Relaxed surfaces of BaAl3Si (I4mm)

Miller indices refer to the conventional cell with roughly a = 4.5 Å, c = 10.7 Å. A slab's termination, or an adsorbate's site, needn't be the most stable one. Unless it was free, the lattice is the bulk crystal's, which may come from another functional.

A (112) slab (18 Al, 6 Ba and 6 Si atoms), relaxed in PBEsol with the first 10 atoms held:
30
Lattice="6.4011 0 0 0 6.2116 0 0 0 30.8457" pbc="T T F"
Al 0 0.145 13.386
Al 1.6 4.322 14.03
Al 4.801 4.322 14.03
Ba 3.201 1.265 14.059
Si 0 2.358 14.717
Al 3.201 4.707 16.129
Al 1.6 2.673 16.773
Al 4.801 2.673 16.773
Ba 0 5.827 16.802
Si 3.201 0.709 17.46
Al 0 3.157 7.898
Ba 3.201 4.299 8.362
Al 1.682 1.237 8.627
Al 4.719 1.237 8.627
Si 0 5.503 9.041
Al 3.201 1.816 10.717
Al 1.564 5.987 11.209
Al 4.837 5.987 11.209
Ba 0 2.908 11.37
Si 3.201 4.064 11.909
Al 0 3.011 18.94
Ba 3.201 4.189 19.478
Al 1.672 1.032 19.628
Al 4.73 1.032 19.628
Si 0 5.291 20.082
Al 3.201 1.573 21.854
Al 1.46 5.754 22.229
Al 4.941 5.754 22.229
Ba 0 2.743 22.55
Si 3.201 3.959 22.771

A (001) slab (18 Al, 6 Ba and 6 Si atoms), relaxed in PBEsol with the first 12 atoms held:
30
Lattice="6.4011 0 0 0 6.4011 0 0 0 31.7708" pbc="T T F"
Ba 3.201 0 13.224
Ba 0 3.201 13.224
Si 0 0 14.5
Si 3.201 3.201 14.5
Al 1.6 1.6 15.829
Al 4.801 1.6 15.829
Al 1.6 4.801 15.829
Al 4.801 4.801 15.829
Al 3.201 0 17.241
Al 0 3.201 17.241
Ba 0 0 18.547
Ba 3.201 3.201 18.547
Ba 0 0 8.047
Si 3.201 0 9.181
Si 0 3.201 9.181
Al 1.659 1.659 10.523
Al 4.742 1.659 10.523
Al 1.659 4.742 10.523
Al 4.742 4.742 10.523
Al 0 0 11.92
Al 3.201 3.201 12.027
Si 3.201 0 19.743
Si 0 3.201 19.796
Al 1.642 1.559 21.176
Al 4.759 1.559 21.176
Al 1.642 4.842 21.176
Al 4.759 4.842 21.176
Al 0 0 22.651
Al 3.201 3.201 22.651
Ba 0 3.201 23.788

A (103) slab (18 Al, 6 Ba and 6 Si atoms), relaxed in PBEsol with the first 10 atoms held:
30
Lattice="4.5263 0 0 -2.2631 8.6277 0 0 0 31.1609" pbc="T T F"
Al 0 3.112 13.486
Si 0 0.511 13.836
Ba 0 6.57 14.228
Al 2.263 3.983 14.597
Al 2.263 1.331 14.882
Al 2.263 8.178 16.279
Si 2.263 5.576 16.629
Ba 0 3.008 17.021
Al 2.263 0.421 17.389
Al 0 6.397 17.675
Al 2.263 1.314 8.152
Si 0 7.459 8.271
Ba 2.263 4.954 8.469
Al 0 2.43 8.888
Al 2.263 8.369 9.312
Al 0 6.637 10.719
Si 0 4.029 10.945
Ba 2.263 1.438 11.474
Al 2.263 7.537 11.84
Al 2.263 4.887 12.035
Al 2.263 4.59 19.149
Si 2.263 2.006 19.402
Ba 2.263 8.12 19.718
Al 0 5.506 20.254
Al 0 2.813 20.573
Al 2.263 1.21 21.895
Si 0 7.181 22.202
Ba 2.263 4.708 22.785
Al 2.263 8.215 22.988
Al 0 2.136 23.198

A (110) slab (30 Al, 10 Ba and 10 Si atoms), relaxed in PBEsol:
50
Lattice="6.4011 0 0 0 10.6472 0 0 0 31.8028" pbc="T T F"
Ba 0 10.594 7.954
Si 3.201 1.204 8.234
Al 3.201 9.382 8.198
Al 1.436 2.569 9.473
Al 4.965 2.569 9.473
Al 1.477 7.957 9.576
Al 4.924 7.957 9.576
Al 3.201 4.026 10.826
Ba 0 5.27 11.05
Si 3.201 6.608 10.951
Si 0 1.241 11.238
Al 0 9.415 11.205
Ba 3.201 0.005 11.3
Al 1.669 2.639 12.646
Al 4.732 2.639 12.646
Al 1.63 7.932 12.675
Al 4.771 7.932 12.675
Al 0 3.998 14.233
Ba 3.201 5.323 14.25
Si 0 6.597 14.231
Si 3.201 1.29 14.344
Al 3.201 9.346 14.337
Ba 0 0.025 14.413
Al 1.59 2.614 15.909
Al 4.812 2.614 15.909
Al 1.59 7.938 15.893
Al 4.812 7.938 15.893
Ba 0 5.348 17.39
Al 3.201 4.023 17.466
Si 3.201 6.613 17.459
Ba 3.201 -0.001 17.553
Si 0 1.273 17.571
Al 0 9.322 17.57
Al 1.63 2.609 19.128
Al 4.771 2.609 19.128
Al 1.669 7.963 19.157
Al 4.732 7.963 19.157
Ba 3.201 5.329 20.503
Al 0 4.091 20.598
Si 0 6.564 20.564
Ba 0 10.594 20.753
Si 3.201 1.284 20.852
Al 3.201 9.35 20.976
Al 1.477 2.633 22.227
Al 4.924 2.633 22.227
Al 1.436 7.893 22.329
Al 4.965 7.893 22.329
Al 3.201 4.059 23.605
Si 3.201 6.528 23.568
Ba 0 5.27 23.849
